Relaxed structures: Fm-3m HfO2(111) on R-3m RbNdO2(0001)

2 cells of HfO2(111) on 2 of RbNdO2(0001), with [10-1] along [11-20]; the film is strained by +2.0% and +2.0% in the plane and −2.1% along its normal. The learned potential PET-MAD placed the film on the substrate, for up to three pairs of terminations. DFT then relaxed up to 6 Å on each side of the interface, with the rest of the substrate held and the rest of the film rigid, and the same atoms of each slab alone.

The interface (14 Hf, 6 Nd, 40 O and 6 Rb atoms), relaxed in r2SCAN+rVV10:
66
Lattice="-1.8169 3.147 0 -5.4508 -3.147 0 0 0 53.76" pbc="T T F"
Rb -3.839 -0.118 6.651
O -1.933 -1.114 8.444
O -5.401 -1.018 8.638
Nd -1.825 1.049 9.591
Nd -3.653 -2.105 9.852
O -0.07 -0.039 10.936
O -3.596 0.025 11.03
Rb -5.451 -1.049 13.001
Rb -1.817 -1.049 13.001
O -3.634 -2.098 15.067
O -1.817 1.049 15.067
Nd -3.634 0 16.26
Nd 0 0 16.26
O -5.451 -1.049 17.454
O -1.817 -1.049 17.454
Rb -3.634 -2.098 19.52
Rb -1.817 1.049 19.52
O -3.665 -0.024 21.535
O -7.202 0.032 21.62
Nd -3.612 2.104 22.672
Nd -5.451 -1.055 22.89
O -1.869 1.012 23.866
O -5.34 1.106 24.022
Rb -3.454 0.093 25.759
O -3.632 2.064 28.394
O -5.158 -1.014 28.622
Hf -5.229 1.058 29.237
Hf -1.612 0.96 29.328
O -1.77 3.015 29.907
O -3.34 0.089 30.07
O -5.354 0.997 31.309
O -1.502 1.076 31.461
Hf -7.051 -0.025 32.095
Hf -3.453 -0.034 32.136
O -5.187 -1.021 32.845
O -3.488 2.044 32.753
O -7.054 -0.01 34.282
O -3.42 -0.01 34.282
Hf -5.238 -1.059 34.975
Hf -3.421 2.088 34.975
O -5.237 1.039 35.667
O -1.603 1.039 35.667
O -5.237 -1.059 37.128
O -3.42 2.088 37.128
Hf -5.238 1.039 37.822
Hf -1.604 1.039 37.822
O -7.054 -0.01 38.514
O -3.42 -0.01 38.514
O -5.237 1.039 39.975
O -1.603 1.039 39.975
Hf -7.055 -0.01 40.668
Hf -3.421 -0.01 40.668
O -5.237 -1.059 41.361
O -3.42 2.088 41.361
O -7.053 -0.012 42.833
O -3.419 -0.012 42.833
Hf -5.234 -1.055 43.527
Hf -3.417 2.092 43.527
O -5.236 1.037 44.239
O -1.602 1.037 44.239
O -5.237 -1.062 45.637
O -3.42 2.085 45.637
Hf -5.23 1.037 46.34
Hf -1.596 1.037 46.34
O -7.055 -0.014 47.095
O -3.421 -0.014 47.095

The strained slab of Fm-3m HfO2(111) alone (14 Hf and 28 O atoms), relaxed in r2SCAN+rVV10:
42
Lattice="-1.8169 3.147 0 -5.4508 -3.147 0 0 0 32" pbc="T T F"
O -5.332 -1.181 6.691
O -3.341 2.125 6.864
Hf -1.556 1.041 7.482
Hf -5.286 1.049 7.586
O -3.57 -0.09 8.185
O -6.943 0.017 8.316
O -1.676 0.974 9.567
O -5.156 1.091 9.716
Hf -3.412 -0.003 10.337
Hf -7.075 -0.029 10.383
O -5.292 -1.095 11.018
O -3.36 2.112 11.094
O -7.044 -0.011 12.534
O -3.411 -0.011 12.534
Hf -5.228 -1.06 13.227
Hf -3.411 2.087 13.227
O -5.228 1.038 13.919
O -1.594 1.038 13.919
O -5.228 -1.06 15.38
O -3.411 2.087 15.38
Hf -5.228 1.038 16.074
Hf -1.594 1.038 16.074
O -7.044 -0.011 16.766
O -3.41 -0.011 16.766
O -5.228 1.038 18.227
O -1.594 1.038 18.227
Hf -7.045 -0.011 18.92
Hf -3.411 -0.011 18.92
O -5.228 -1.06 19.613
O -3.41 2.087 19.613
O -7.044 -0.012 21.085
O -3.41 -0.012 21.085
Hf -5.225 -1.056 21.779
Hf -3.408 2.091 21.779
O -5.227 1.036 22.491
O -1.593 1.036 22.491
O -5.227 -1.062 23.889
O -3.41 2.085 23.889
Hf -5.221 1.037 24.592
Hf -1.587 1.037 24.592
O -7.046 -0.015 25.348
O -3.412 -0.015 25.348
